Relaxed point defects in Na8SrZnW2N8 (C2)

Each is one defect in a periodic cell, named by the atoms that it adds and removes. Nearby atoms may have rearranged, and its site needn't be the most stable one. Unless it was free, the lattice is the bulk crystal's, which may come from another functional.

N in place of one Sr atom (N33Na32Sr3W8Zn4, charge -2, atomic moments summing to 0.6 μB), loosely relaxed in r2SCAN:
80
Lattice="8.3118 0 7.6317 8.8757 0 -7.4881 0.282 9.2677 -7.5599" pbc="T T T"
N 9.664 7.776 -13.215
Na 8.958 6.012 -11.467
Na 9.085 9.237 -11.439
N 9.526 3.886 -9.699
Na 11.031 8.676 -9.706
N 8.54 7.875 -9.63
N 5.385 8.546 -9.558
W 6.833 7.226 -9.522
N 13.902 8.647 -9.449
Na 10.427 5.868 -9.053
N 6.707 5.713 -8.165
Na 4.426 7.473 -7.67
Na 13.075 7.391 -7.587
Na 8.859 3.21 -7.533
N 6.67 6.898 -7.463
Na 4.79 4.505 -7.4
Na 8.864 8.194 -7.338
N 11.3 6.059 -6.862
N 7.155 1.36 -6.842
N 2.826 5.906 -6.83
Na 10.748 0.978 -5.718
N 13.581 3.223 -5.722
Na 6.929 5.535 -5.681
Na 14.707 5.51 -5.698
Na 6.409 8.46 -5.663
N 3.899 8.574 -5.562
N 5.151 3.159 -5.534
W 2.544 7.19 -5.474
W 6.907 2.504 -5.374
Na 10.819 4.168 -5.381
W 11.216 7.15 -5.354
N 12.692 8.448 -5.42
N 8.349 3.792 -5.304
Na 15.22 8.65 -5.282
N 9.569 7.963 -5.212
Na 4.543 1.348 -3.695
N 7.064 1.586 -3.748
N 11.443 6.175 -3.736
N 6.195 6.421 -3.667
N 2.706 6.473 -3.735
Zn 4.444 7.657 -3.712
Na 13.064 1.345 -3.594
Zn 8.795 2.891 -3.579
Na 13.058 4.418 -3.622
Na 4.434 4.755 -3.636
Na 8.848 6.166 -3.637
Zn 13.138 7.457 -3.593
N 10.518 1.638 -3.51
N 14.803 6.186 -3.466
Na 10.558 8.675 -2.482
Na 15.368 4.117 -2.192
W 2.052 2.57 -2.146
Na 6.564 4.026 -2.063
N 3.84 3.118 -1.979
W 6.402 7.256 -2.001
W 10.697 2.476 -1.831
N 8.158 7.88 -1.849
N 9.248 3.794 -1.749
Na 7.149 0.796 -1.607
Na 15.524 0.962 -1.606
N 12.415 3.171 -1.632
Na 11.156 5.361 -1.613
N 1.805 1.418 -0.683
N 6.12 6.027 -0.609
N 10.495 1.213 -0.473
Na 4.088 4.567 -0.18
Sr 4.33 1.323 -0.143
Sr 8.591 5.824 0.126
Na 8.684 9.167 0.057
Sr 12.984 1.265 0.17
Na 8.665 2.511 0.229
N 6.747 1.264 0.778
Na 10.407 0.7 1.842
N 7.85 3.957 1.937
W 6.442 2.598 2.055
Na 10.972 3.878 2.216
Na 8.145 0.132 3.688
Zn 8.505 3.005 3.66
N 10.144 1.675 3.838
N 6.612 1.947 3.807

N in place of one Zn atom (N33Na32Sr4W8Zn3, charge +1), loosely relaxed in r2SCAN:
80
Lattice="8.3118 0 7.6317 8.8757 0 -7.4881 0.282 9.2677 -7.5599" pbc="T T T"
N 9.763 7.811 -13.106
Na 9.026 5.974 -11.283
Na 8.914 9.087 -11.345
W 6.528 7.232 -9.69
N 5.157 8.627 -9.653
N 9.483 3.88 -9.498
N 8.29 7.829 -9.452
Na 10.966 8.427 -9.516
N 13.924 8.541 -9.322
Na 11.317 5.357 -9.206
N 6.197 5.999 -8.333
Na 8.785 2.714 -7.577
Sr 8.692 5.915 -7.628
Na 8.818 9.109 -7.551
Na 13.114 7.195 -7.507
Na 4.583 7.514 -7.527
Na 0.354 9.112 -7.483
N 11.204 5.927 -6.9
N 7.04 1.283 -6.807
N 2.969 5.986 -6.733
N 7.798 4.065 -5.98
Na 15.022 5.342 -5.689
Na 6.037 5.618 -5.729
N 9.261 7.835 -5.653
Na 10.733 0.892 -5.596
N 13.739 3.13 -5.577
Na 15.234 8.33 -5.566
N 12.426 8.513 -5.61
W 6.763 2.624 -5.545
N 4.962 3.036 -5.513
W 11.004 7.175 -5.526
W 2.647 7.218 -5.37
N 4.018 8.614 -5.401
Na 6.696 8.689 -5.352
Na 2.521 4.022 -5.233
Na 10.132 4.212 -5.047
Na 12.857 4.603 -3.975
Na 4.228 1.335 -3.789
N 7.568 1.993 -3.782
N 11.197 6.345 -3.845
N 14.657 6.42 -3.75
Zn 12.942 7.629 -3.824
N 8.738 2.659 -3.726
N 2.813 6.405 -3.679
Na 8.742 6.418 -3.685
Na 8.744 9.247 -3.699
Na 13.26 1.331 -3.613
N 9.872 1.936 -3.619
Zn 4.525 7.619 -3.592
Na 4.584 4.602 -3.465
N 6.268 6.321 -3.539
Na 7.308 4.218 -2.409
Na 14.943 4.043 -2.222
W 2.008 2.506 -1.984
Na 10.799 8.691 -2.049
W 10.681 2.626 -1.875
N 12.483 3.048 -1.916
W 6.46 7.19 -1.874
Na 6.766 0.901 -1.801
N 3.742 3.145 -1.824
N 8.204 7.848 -1.752
Na 11.431 5.601 -1.676
Na 15.507 0.859 -1.619
N 9.638 4.072 -1.464
N 10.419 1.309 -0.589
N 1.795 1.336 -0.533
N 6.234 5.985 -0.466
Sr 4.304 1.345 0.035
Sr 12.883 1.062 0.098
Na 12.909 4.327 0.103
Na 4.283 4.427 0.057
Na 8.675 2.737 0.171
Sr 8.767 5.923 0.199
N 6.811 1.332 0.622
Na 10.293 0.85 1.851
W 6.601 2.5 2.074
N 7.992 3.883 2.094
N 6.774 1.61 3.717
Zn 8.461 2.932 3.856
N 10.147 1.613 4.004

N in place of one Zn atom (N33Na32Sr4W8Zn3, charge -1), loosely relaxed in r2SCAN:
80
Lattice="8.3118 0 7.6317 8.8757 0 -7.4881 0.282 9.2677 -7.5599" pbc="T T T"
Na 9.107 6.017 -11.329
Na 9.245 9.069 -11.348
W 6.751 7.31 -9.643
N 5.398 8.72 -9.601
Na 11.172 8.684 -9.589
N 9.617 3.951 -9.453
N 8.539 7.83 -9.418
N 13.844 8.534 -9.401
Na 11.458 5.495 -9.274
N 6.386 6.073 -8.297
Na 4.586 7.463 -7.721
Na 8.83 2.73 -7.569
Sr 8.871 5.841 -7.555
Na 8.966 9.065 -7.48
Na 0.332 9.173 -7.493
Na 13.066 4.462 -7.381
Na 13.196 7.343 -7.401
N 2.939 5.957 -6.954
N 7 1.319 -6.912
N 11.361 6.004 -6.787
N 7.828 4.047 -5.947
Na 6.189 5.713 -5.786
Na 10.915 0.899 -5.674
N 4.878 3.062 -5.678
N 0.962 7.793 -5.722
W 6.698 2.644 -5.592
N 13.789 3.162 -5.613
Na 14.958 5.411 -5.646
N 9.337 7.861 -5.555
N 4.134 8.498 -5.577
W 2.707 7.158 -5.546
N 12.496 8.583 -5.481
W 11.09 7.232 -5.404
Na 6.698 8.718 -5.398
Na 2.566 4.036 -5.308
Na 15.265 8.582 -5.334
Na 12.192 4.345 -4.337
Na 9.122 3.487 -4.149
N 7.302 1.427 -4.009
N 2.895 6.269 -3.895
Na 4.321 1.332 -3.757
N 11.292 6.492 -3.678
N 14.841 6.517 -3.703
Zn 4.541 7.577 -3.717
Zn 13.056 7.611 -3.689
Na 13.11 1.43 -3.634
Na 4.69 4.505 -3.634
N 6.268 6.335 -3.56
Na 8.771 6.331 -3.631
N 10.473 1.591 -3.545
N 6.768 2.457 -3.455
Na 14.641 4.215 -2.479
Na 10.729 8.641 -2.068
W 2.104 2.559 -1.991
W 10.654 2.513 -1.938
N 12.432 3.15 -1.863
W 6.413 7.222 -1.911
N 3.846 3.201 -1.832
N 9.366 3.93 -1.778
Na 6.786 4.13 -1.822
N 8.152 7.901 -1.774
Na 7.181 0.926 -1.732
Na 11.302 5.389 -1.707
Na 15.391 0.904 -1.637
N 1.891 1.346 -0.578
N 10.444 1.306 -0.501
N 6.193 6.03 -0.48
Sr 4.47 1.318 -0.088
Na 13.038 4.411 0.035
Sr 12.876 1.176 0.107
Sr 8.735 5.935 0.108
Na 8.79 2.783 0.203
N 6.932 1.36 0.669
Na 10.377 0.895 1.888
W 6.649 2.551 2.089
N 8.018 3.952 2.11
N 6.789 1.699 3.752
Na 8.459 0.05 3.862
Zn 8.48 3.019 3.921
N 10.191 1.694 3.991

N in place of one Zn atom (N33Na32Sr4W8Zn3, charge -3), loosely relaxed in r2SCAN:
80
Lattice="8.3118 0 7.6317 8.8757 0 -7.4881 0.282 9.2677 -7.5599" pbc="T T T"
Na 9.064 6.102 -11.359
Na 9.144 9.264 -11.425
Na 11.054 8.698 -9.651
W 6.721 7.341 -9.641
N 5.3 8.681 -9.562
N 9.493 3.889 -9.427
N 8.502 7.895 -9.443
N 13.937 8.562 -9.406
Na 11.364 5.443 -9.282
N 6.377 6.087 -8.305
Na 4.643 7.485 -7.635
Sr 8.793 5.779 -7.502
Na 13.194 7.37 -7.468
Na 0.281 9.148 -7.462
Na 8.958 9.105 -7.504
Na 8.865 2.712 -7.4
Na 13.13 4.534 -7.401
N 7.011 1.342 -6.947
N 2.994 5.99 -6.918
N 11.342 6.012 -6.876
N 7.837 4.055 -5.84
Na 10.923 0.884 -5.667
N 4.79 3.03 -5.746
Na 6.143 5.647 -5.711
N 1.007 7.814 -5.678
W 6.62 2.624 -5.555
N 13.776 3.187 -5.617
Na 14.952 5.446 -5.636
N 9.333 7.853 -5.588
W 2.745 7.172 -5.499
W 11.089 7.209 -5.463
N 4.168 8.509 -5.513
N 12.499 8.535 -5.527
Na 6.722 8.743 -5.395
Na 2.661 4.054 -5.257
Na 15.141 8.725 -5.304
Na 11.884 4.162 -4.515
N 7.04 1.355 -4.129
Na 8.79 3.169 -3.887
N 2.917 6.267 -3.853
N 11.308 6.424 -3.758
Na 4.509 1.373 -3.704
Na 8.794 6.176 -3.707
N 14.839 6.548 -3.703
Zn 4.568 7.549 -3.656
Zn 13.035 7.574 -3.722
Na 13.148 1.4 -3.634
N 10.594 1.676 -3.556
Na 4.852 4.293 -3.523
N 6.298 6.338 -3.532
N 6.573 2.584 -3.418
Na 14.583 4.261 -2.553
W 2.016 2.533 -1.959
Na 10.791 8.645 -2.041
Na 7.091 0.989 -1.863
W 10.763 2.544 -1.916
W 6.488 7.236 -1.901
N 12.55 3.129 -1.826
Na 6.967 4.153 -1.846
N 8.244 7.871 -1.783
Na 15.473 0.989 -1.656
N 3.691 3.267 -1.74
N 9.527 3.997 -1.699
Na 11.449 5.421 -1.733
N 1.864 1.296 -0.555
N 10.482 1.291 -0.526
N 6.248 6.046 -0.466
Sr 4.461 1.381 -0.154
Na 13.082 4.402 0.044
Sr 12.934 1.181 0.069
Sr 8.817 5.934 0.097
Na 8.84 2.772 0.201
N 6.914 1.403 0.595
Na 10.536 0.935 1.893
W 6.638 2.557 2.039
N 8.007 3.961 2.096
N 6.804 1.633 3.659
Na 8.512 0.002 3.843
Zn 8.466 3.007 3.888
N 10.185 1.696 3.993

N in place of one Zn atom (N33Na32Sr4W8Zn3, charge -2, atomic moments summing to 0.6 μB), loosely relaxed in r2SCAN:
80
Lattice="8.3118 0 7.6317 8.8757 0 -7.4881 0.282 9.2677 -7.5599" pbc="T T T"
Na 9.156 9.218 -11.402
Na 9.075 6.082 -11.344
Na 11.085 8.683 -9.659
W 6.728 7.339 -9.64
N 5.331 8.705 -9.573
N 9.549 3.91 -9.435
N 8.511 7.883 -9.43
N 13.917 8.552 -9.409
Na 11.408 5.452 -9.274
N 6.38 6.086 -8.304
Na 4.612 7.471 -7.677
Na 8.861 2.732 -7.452
Sr 8.821 5.814 -7.525
Na 13.194 7.355 -7.452
Na 8.972 9.098 -7.488
Na 0.296 9.157 -7.464
N 7.006 1.335 -6.934
N 2.972 5.975 -6.927
N 11.352 6.001 -6.847
N 7.805 4.058 -5.882
Na 6.157 5.702 -5.751
Na 10.923 0.881 -5.671
N 4.807 3.029 -5.738
N 1.003 7.817 -5.679
W 6.628 2.638 -5.587
N 13.79 3.182 -5.611
Na 14.95 5.442 -5.633
N 9.343 7.85 -5.58
W 2.739 7.164 -5.51
N 4.167 8.5 -5.536
N 12.512 8.542 -5.505
W 11.097 7.212 -5.445
Na 6.716 8.752 -5.394
Na 2.623 4.05 -5.279
Na 15.142 8.693 -5.291
Na 11.975 4.196 -4.46
N 7.064 1.38 -4.07
Na 8.881 3.29 -3.975
N 2.925 6.262 -3.864
Na 4.417 1.338 -3.709
Na 8.799 6.252 -3.667
N 11.304 6.433 -3.735
N 14.848 6.551 -3.702
Zn 4.57 7.555 -3.675
Zn 13.039 7.568 -3.701
Na 13.141 1.409 -3.639
N 10.542 1.657 -3.566
Na 4.8 4.381 -3.567
N 6.63 2.542 -3.453
N 6.3 6.323 -3.537
Na 14.587 4.258 -2.53
W 2.052 2.538 -1.976
Na 10.763 8.64 -2.037
W 10.717 2.53 -1.93
W 6.472 7.228 -1.904
Na 7.132 0.972 -1.8
N 12.501 3.135 -1.843
N 3.765 3.221 -1.78
Na 6.913 4.14 -1.817
N 8.221 7.879 -1.775
Na 15.468 0.959 -1.657
N 9.456 3.965 -1.721
Na 11.378 5.402 -1.724
N 1.874 1.317 -0.562
N 10.473 1.286 -0.529
N 6.231 6.04 -0.47
Sr 4.461 1.345 -0.103
Sr 12.917 1.165 0.037
Na 13.055 4.41 0.033
Na 4.248 4.501 0.087
Sr 8.785 5.935 0.117
Na 8.845 2.777 0.223
N 6.927 1.404 0.613
Na 10.512 0.923 1.888
W 6.654 2.564 2.057
N 8.021 3.968 2.107
N 6.809 1.648 3.683
Na 8.503 0.009 3.845
Zn 8.474 3.01 3.903
N 10.19 1.681 3.995

N in place of one W atom (N33Na32Sr4W7Zn4, charge +1), loosely relaxed in r2SCAN:
80
Lattice="8.3118 0 7.6317 8.8757 0 -7.4881 0.282 9.2677 -7.5599" pbc="T T T"
N 9.696 7.903 -13.102
Na 9.12 6.113 -11.29
Na 9.006 9.226 -11.179
Na 11.419 9.042 -9.868
W 6.582 7.171 -9.634
N 9.601 3.932 -9.465
N 5.184 8.523 -9.519
N 8.312 7.816 -9.369
N 13.819 8.506 -9.399
Na 11.425 5.559 -9.279
N 6.328 5.832 -8.333
Na 8.81 2.766 -7.506
Sr 8.816 5.889 -7.535
Na 4.639 7.34 -7.54
Na 8.869 9.089 -7.534
Na 0.314 9.207 -7.508
Na 13.157 7.281 -7.423
Na 13.044 4.43 -7.325
N 2.767 6.08 -6.973
N 11.279 5.95 -6.812
Na 6.239 5.452 -5.773
N 4.945 3.153 -5.678
Na 15.036 5.403 -5.708
N 9.29 7.842 -5.612
Na 10.637 0.971 -5.497
W 6.711 2.532 -5.538
N 13.838 3.204 -5.49
N 8.09 3.898 -5.547
W 2.577 7.258 -5.524
N 3.989 8.621 -5.514
N 12.422 8.572 -5.531
W 11.037 7.192 -5.442
Na 6.825 8.68 -5.301
Na 15.288 8.642 -5.233
Na 10.639 4.095 -5.135
N 6.939 1.608 -3.908
Na 13.049 4.77 -3.865
N 2.809 6.316 -3.924
Na 8.629 5.993 -3.778
N 11.272 6.354 -3.77
Zn 4.53 7.58 -3.784
Na 4.415 1.433 -3.698
Na 13.09 1.483 -3.717
Zn 8.573 2.87 -3.738
Na 4.515 4.579 -3.693
N 6.203 6.353 -3.65
N 14.748 6.463 -3.738
Zn 12.969 7.68 -3.722
Na 8.811 9.114 -3.557
N 10.436 1.92 -3.43
Na 15.449 4.126 -2.282
N 10.419 2.604 -2.187
N 9.378 3.633 -2.098
W 2.123 2.563 -1.889
W 6.354 7.155 -1.949
Na 10.921 8.686 -1.895
Na 6.741 0.834 -1.769
N 3.89 3.177 -1.791
Na 6.352 3.877 -1.835
Na 15.399 0.803 -1.675
Na 10.954 5.316 -1.736
N 8.092 7.797 -1.716
N 11.664 2.836 -1.505
N 10.67 1.737 -0.905
N 6.11 5.916 -0.561
N 1.874 1.452 -0.406
Na 8.808 2.83 -0.023
Na 12.805 4.378 -0.004
Sr 12.844 1.104 0.179
Sr 4.358 1.262 0.172
Sr 8.596 6.037 0.179
N 6.923 1.396 0.613
N 15.286 1.342 0.672
Na 10.273 0.884 2.045
W 6.709 2.546 2.08
N 8.118 3.898 2.082
Na 10.76 4.164 2.227
N 6.898 1.633 3.716
Zn 8.633 2.87 3.868
N 10.232 1.559 4.166

N in place of one W atom (N33Na32Sr4W7Zn4, charge +3), loosely relaxed in r2SCAN:
80
Lattice="8.3118 0 7.6317 8.8757 0 -7.4881 0.282 9.2677 -7.5599" pbc="T T T"
N 9.772 7.956 -13.04
Na 9.148 6.094 -11.286
W 6.635 7.214 -9.682
Na 11.048 8.156 -9.721
N 5.209 8.534 -9.585
N 9.582 3.915 -9.5
N 8.382 7.895 -9.455
N 13.863 8.455 -9.355
Na 11.522 5.383 -9.271
N 6.36 5.888 -8.381
Na 8.782 2.711 -7.573
Sr 8.831 5.852 -7.594
Na 4.637 7.372 -7.581
Na 8.666 9.028 -7.454
Na 0.432 9.155 -7.524
Na 13.22 7.185 -7.389
N 11.293 5.976 -6.897
N 2.784 6.05 -6.919
N 7.088 1.2 -6.781
N 4.999 3.089 -5.757
Na 6.281 5.526 -5.781
N 8.091 3.974 -5.712
Na 14.987 5.339 -5.694
N 9.304 7.836 -5.616
Na 10.719 0.983 -5.531
W 6.756 2.548 -5.527
N 13.774 3.168 -5.476
W 11.049 7.181 -5.486
W 2.633 7.262 -5.476
N 12.449 8.541 -5.535
N 4.056 8.596 -5.484
Na 10.722 4.115 -5.382
Na 6.717 8.708 -5.291
Na 15.481 8.458 -5.238
Na 4.403 4.551 -3.863
Na 13.032 4.758 -3.855
Zn 8.375 3.447 -3.831
Na 8.665 6.299 -3.802
N 11.279 6.314 -3.835
N 2.806 6.363 -3.838
N 14.795 6.463 -3.765
Zn 13.008 7.654 -3.77
Na 8.707 0.228 -3.662
Na 13.165 1.275 -3.703
Na 4.401 1.435 -3.732
N 7.015 1.964 -3.735
Zn 4.553 7.543 -3.71
N 6.197 6.24 -3.582
Na 8.794 9.167 -3.59
N 10.72 2.259 -3.454
N 10.385 2.959 -2.477
Na 15.497 4.202 -2.382
N 9.42 3.787 -2.237
Na 6.133 3.966 -2.018
Na 10.976 8.77 -2.026
W 2.101 2.552 -1.925
W 6.4 7.092 -1.913
Na 6.663 0.869 -1.773
N 3.857 3.183 -1.832
Na 10.831 5.688 -1.709
N 8.149 7.736 -1.724
Na 15.488 0.754 -1.64
N 11.36 2.488 -0.903
N 6.166 5.867 -0.519
N 1.87 1.433 -0.446
Na 8.463 2.936 -0.193
N 10.673 2.085 -0.033
Na 12.887 4.425 0.013
Sr 4.335 1.271 0.133
Na 4.206 4.393 0.149
Sr 13.037 0.869 0.29
Sr 8.572 6.08 0.32
N 6.845 1.387 0.623
Na 10.263 0.849 2.016
W 6.651 2.528 2.1
N 8.064 3.881 2.065
Na 10.66 4.028 2.098
N 6.854 1.619 3.735
Zn 8.617 2.858 3.828
N 10.219 1.567 4.116

N in place of one W atom (N33Na32Sr4W7Zn4, charge -1), loosely relaxed in r2SCAN:
80
Lattice="8.3118 0 7.6317 8.8757 0 -7.4881 0.282 9.2677 -7.5599" pbc="T T T"
N 9.618 7.954 -13.081
Na 7.209 8.698 -12.935
Na 9.042 6.117 -11.29
Na 9.105 9.227 -11.05
Na 11.305 8.667 -9.696
W 6.579 7.142 -9.592
N 5.202 8.517 -9.554
N 9.596 3.911 -9.521
N 13.755 8.65 -9.46
N 8.327 7.752 -9.369
Na 11.413 5.51 -9.27
N 6.306 5.893 -8.224
Na 8.922 2.758 -7.565
Na 4.508 7.329 -7.589
Na 8.974 9.131 -7.619
Sr 8.815 5.909 -7.487
Na 13.084 7.426 -7.421
Na 13.015 4.498 -7.316
N 7.132 1.377 -6.932
N 2.692 6.037 -6.919
N 11.262 6.006 -6.832
Na 6.246 5.449 -5.766
N 8.162 4.002 -5.732
Na 15.033 5.442 -5.708
N 5.14 3.162 -5.626
N 13.815 3.179 -5.588
N 9.299 7.875 -5.593
N 3.882 8.638 -5.592
W 6.938 2.587 -5.507
W 2.477 7.27 -5.521
N 12.43 8.561 -5.462
Na 10.59 1.002 -5.387
W 11.032 7.195 -5.409
Na 6.866 8.636 -5.368
Na 10.427 4.194 -4.974
N 7.24 1.64 -3.88
N 2.716 6.402 -3.872
Zn 4.474 7.667 -3.87
Na 4.462 1.424 -3.845
Na 13.012 4.548 -3.752
Na 4.474 4.635 -3.768
N 11.271 6.297 -3.764
Zn 13.053 7.57 -3.766
N 6.085 6.454 -3.691
Na 13.129 1.43 -3.622
Na 8.508 6.008 -3.634
N 14.736 6.301 -3.639
Na 8.823 9.241 -3.625
N 10.575 1.712 -3.102
Zn 8.6 2.839 -3.049
Na 15.371 4.09 -2.189
Na 10.973 8.59 -2.052
W 2.141 2.56 -2.027
W 6.253 7.279 -1.985
N 11.112 1.987 -1.87
N 8.632 4.3 -1.889
Na 10.846 4.891 -1.882
Na 6.707 0.847 -1.777
N 3.876 3.232 -1.834
Na 6.298 4.112 -1.832
N 7.981 7.938 -1.797
Na 15.454 0.874 -1.667
N 12.163 2.835 -1.731
N 10.598 1.357 -0.762
N 1.886 1.363 -0.611
N 5.971 6.119 -0.541
Na 8.807 2.781 -0.149
Sr 8.532 5.936 -0.07
Na 12.8 4.381 0.024
Sr 4.313 1.265 0.139
Na 8.7 9.158 0.066
Sr 12.966 1.227 0.156
N 6.889 1.312 0.628
Na 10.352 0.907 1.813
W 6.683 2.529 2.034
N 8.084 3.884 2.002
Na 10.598 4.165 2.213
N 6.859 1.699 3.719
Zn 8.579 2.934 3.804
N 10.276 1.684 3.95

N in place of one W atom (N33Na32Sr4W7Zn4, charge +2, atomic moments summing to 0.6 μB), loosely relaxed in r2SCAN:
80
Lattice="8.3118 0 7.6317 8.8757 0 -7.4881 0.282 9.2677 -7.5599" pbc="T T T"
N 9.695 7.952 -13.073
Na 7.373 8.641 -12.62
Na 9.139 6.108 -11.205
Na 9.36 9.212 -10.824
W 6.446 7.055 -9.676
N 9.519 3.951 -9.579
N 5.016 8.372 -9.545
N 8.162 7.724 -9.403
Na 11.485 5.371 -9.279
N 13.913 8.488 -9.193
Na 11.43 8.052 -8.977
N 6.226 5.713 -8.371
Na 8.719 2.774 -7.64
Sr 8.778 5.863 -7.638
Na 8.605 8.986 -7.551
Na 4.717 7.386 -7.334
N 11.316 6.142 -7.071
Na 13.527 7.207 -7.091
N 7.116 1.261 -6.81
N 2.905 6.02 -6.64
Na 15.211 5.34 -5.717
Na 6.37 5.405 -5.718
N 9.228 7.834 -5.679
N 5.157 3.112 -5.565
N 13.829 3.216 -5.649
N 8.246 3.898 -5.583
W 11.007 7.264 -5.596
Na 10.487 1.114 -5.524
Na 10.723 4.246 -5.494
N 12.355 8.681 -5.547
W 6.924 2.502 -5.432
N 3.931 8.767 -5.415
W 2.569 7.364 -5.35
Na 6.675 8.664 -5.235
Na 12.897 4.625 -3.974
Na 4.18 4.815 -4.044
N 11.262 6.341 -4.001
Na 4.265 1.5 -3.875
Na 13.076 1.479 -3.855
Zn 12.95 7.656 -3.856
N 14.65 6.359 -3.789
N 7.31 1.696 -3.737
Zn 8.809 3.057 -3.68
Na 8.774 6.114 -3.734
N 6.124 6.399 -3.651
N 2.692 6.705 -3.594
Zn 4.476 7.774 -3.575
Na 8.731 9.133 -3.628
N 10.933 2.799 -3.447
N 10.861 3.629 -2.44
Na 6.124 4.016 -2.381
Na 15.378 4.11 -2.445
N 9.699 4.133 -2.071
W 2.039 2.582 -1.998
Na 10.903 8.816 -2.038
N 3.795 3.217 -1.94
W 6.427 7.121 -1.934
Na 6.519 0.715 -1.848
Na 11.442 5.875 -1.751
N 8.176 7.769 -1.774
Na 15.477 0.791 -1.677
N 10.381 1.069 -0.63
N 6.29 5.811 -0.61
N 1.795 1.489 -0.503
Na 8.411 2.825 -0.487
N 10.632 2.069 -0.033
Na 4.344 4.471 -0.014
Sr 4.236 1.306 0.132
Na 12.796 4.34 0.133
Sr 8.799 5.967 0.056
Na 8.673 9.139 0.096
Sr 13.026 0.989 0.326
N 6.774 1.288 0.549
N 8.125 3.772 1.911
Na 10.538 3.829 1.861
Na 10.01 0.844 1.972
W 6.658 2.494 1.972
N 6.793 1.649 3.67
Zn 8.556 2.869 3.761
N 10.143 1.565 4.069

Na in place of one N atom (N31Na33Sr4W8Zn4, charge +2), relaxed in r2SCAN:
80
Lattice="8.3118 0 7.6317 8.8757 0 -7.4881 0.282 9.2677 -7.5599" pbc="T T T"
N 9.706 7.925 -13.027
Na 7.288 8.677 -12.656
Na 9.051 6.077 -11.113
W 6.507 7.151 -9.593
N 9.478 3.913 -9.476
N 5.099 8.498 -9.535
N 8.256 7.768 -9.408
Na 11.32 8.36 -9.333
Na 11.409 5.409 -9.156
N 13.937 8.411 -9.242
N 6.199 5.918 -8.208
Sr 8.759 5.855 -7.608
Na 8.847 9.084 -7.592
Na 8.753 2.708 -7.541
Na 4.64 7.51 -7.345
Na 13.344 7.244 -7.214
N 11.287 5.978 -6.853
N 7.011 1.299 -6.826
N 2.847 5.998 -6.662
Na 5.991 5.41 -5.784
Na 10.604 0.864 -5.728
N 9.24 7.82 -5.653
N 13.767 3.145 -5.625
N 8.101 3.949 -5.57
Na 14.974 5.319 -5.608
W 6.76 2.532 -5.452
N 4.979 3.082 -5.541
Na 10.736 4.012 -5.485
W 10.993 7.189 -5.457
N 12.353 8.581 -5.513
N 3.982 8.64 -5.383
Na 6.749 8.738 -5.381
W 2.582 7.284 -5.31
Na 8.227 6.098 -4.41
Na 12.885 4.529 -3.943
Na 4.309 1.409 -3.798
Na 13.112 1.413 -3.842
N 7.119 1.72 -3.773
N 10.525 2.139 -3.825
Zn 8.702 2.989 -3.786
Na 4.243 4.652 -3.766
N 11.241 6.355 -3.779
Zn 12.992 7.654 -3.801
N 6.098 6.213 -3.561
N 14.613 6.315 -3.636
N 2.721 6.54 -3.601
Zn 4.542 7.652 -3.605
Na 8.775 9.146 -3.605
Na 9.008 0.087 -3.414
Na 9.589 5.725 -2.377
Na 6.138 3.903 -2.165
W 10.862 2.576 -2.061
Na 14.945 3.983 -2.106
W 2.017 2.557 -1.999
Na 10.903 8.725 -2.033
N 3.769 3.207 -1.852
W 6.428 7.028 -1.885
Na 6.703 0.756 -1.781
N 12.567 3.196 -1.833
N 8.211 7.615 -1.755
Na 15.333 0.812 -1.693
Na 12.186 5.765 -1.646
N 10.412 1.315 -0.785
N 1.785 1.358 -0.581
N 6.211 5.814 -0.488
Na 8.549 2.775 -0.173
Sr 4.282 1.334 0.044
Na 4.269 4.465 0.067
Na 8.584 9.099 0.056
Sr 12.877 1.073 0.204
Na 12.691 4.264 0.236
Sr 8.616 6.003 0.464
N 6.819 1.325 0.561
Na 10.165 0.871 1.856
W 6.627 2.491 2.01
N 8.042 3.842 2.013
Na 10.552 3.926 2.274
N 6.787 1.578 3.653
Zn 8.411 2.908 3.882
N 10.143 1.676 3.99

Na in place of one N atom (N31Na33Sr4W8Zn4, charge +1, atomic moments summing to 0.5 μB), loosely relaxed in r2SCAN:
80
Lattice="8.3118 0 7.6317 8.8757 0 -7.4881 0.282 9.2677 -7.5599" pbc="T T T"
N 9.703 7.929 -13.04
Na 7.335 8.695 -12.682
Na 9.07 6.102 -11.09
W 6.493 7.148 -9.587
N 9.477 3.906 -9.499
N 5.085 8.494 -9.538
N 8.24 7.762 -9.402
Na 11.363 8.417 -9.323
N 13.954 8.442 -9.214
Na 11.369 5.42 -9.139
N 6.18 5.922 -8.2
Sr 8.719 5.86 -7.566
Na 8.863 9.088 -7.602
Na 8.782 2.735 -7.541
Na 4.613 7.499 -7.343
Na 13.325 7.237 -7.206
N 7.056 1.318 -6.882
N 11.257 5.952 -6.831
N 2.879 5.995 -6.584
Na 5.963 5.393 -5.762
Na 10.569 0.926 -5.692
N 9.217 7.8 -5.65
N 4.98 3.061 -5.559
N 8.048 3.98 -5.56
Na 15.01 5.317 -5.597
W 6.776 2.522 -5.48
N 12.337 8.558 -5.511
Na 10.556 4.051 -5.368
W 10.974 7.175 -5.445
N 3.976 8.67 -5.383
Na 6.752 8.725 -5.392
W 2.581 7.311 -5.277
Na 8.191 6.093 -4.34
Na 12.85 4.468 -3.981
Na 13.128 1.424 -3.859
Na 4.338 1.418 -3.817
N 7.109 1.631 -3.849
N 10.492 2.248 -3.806
Na 4.199 4.677 -3.782
N 11.22 6.348 -3.767
Zn 12.989 7.641 -3.81
Zn 8.579 3.047 -3.551
N 14.586 6.283 -3.617
Zn 4.546 7.683 -3.588
Na 8.777 9.139 -3.608
N 6.051 6.249 -3.545
N 2.703 6.618 -3.544
Na 9.029 0.134 -3.399
Na 9.587 5.573 -2.38
Na 6.125 3.964 -2.134
Na 14.981 3.987 -2.129
W 2.021 2.552 -2.016
W 10.97 2.557 -2.023
Na 10.882 8.692 -2.046
N 3.763 3.222 -1.852
W 6.429 7.053 -1.868
Na 6.694 0.77 -1.811
N 12.74 3.009 -1.849
N 8.231 7.596 -1.767
Na 15.281 0.903 -1.721
Na 12.204 5.727 -1.694
N 10.45 1.319 -0.734
N 1.795 1.355 -0.597
N 6.201 5.856 -0.458
Na 8.548 2.783 -0.28
Sr 4.281 1.332 0.048
Na 8.585 9.111 0.027
Na 4.235 4.464 0.095
Sr 12.917 1.063 0.206
Na 12.707 4.233 0.197
Sr 8.656 5.988 0.433
N 6.827 1.304 0.527
Na 10.185 0.87 1.828
N 4.931 3.136 1.842
W 6.662 2.476 1.97
N 8.074 3.83 1.971
Na 10.581 3.856 2.155
N 6.83 1.561 3.609
Zn 8.438 2.909 3.846
N 10.163 1.669 3.972
